Relaxed crystal structures

CoNbCl6 (R3), relaxed in r2SCAN+U+rVV10:
{"group": "R3", "cell": {"a": 6.151, "c": 17.326}, "sites": [["Co", "3a", 0, 0, 0.3333], ["Nb", "3a", 0, 0, 0.6659], ["Cl", "9b", 0.3497, 0.0029, 0.9198], ["Cl", "9b", 0.6545, 0.0042, 0.0791]]}

NaCoRuCl6 (P312), relaxed in r2SCAN+U+rVV10:
{"group": "P312", "cell": {"a": 6.212, "c": 5.927}, "sites": [["Na", "1a", 0, 0, 0], ["Co", "1d", "1/3", "2/3", 0.5], ["Ru", "1f", "2/3", "1/3", 0.5], ["Cl", "6l", 0.3598, 0.0092, 0.2762]]}

CoICl (P3m1), relaxed in r2SCAN+U+rVV10:
{"group": "P3m1", "cell": {"a": 3.83, "c": 6.136}, "sites": [["Co", "1a", 0, 0, 0], ["Cl", "1b", "1/3", "2/3", 0.198], ["I", "1c", "2/3", "1/3", 0.7302]]}
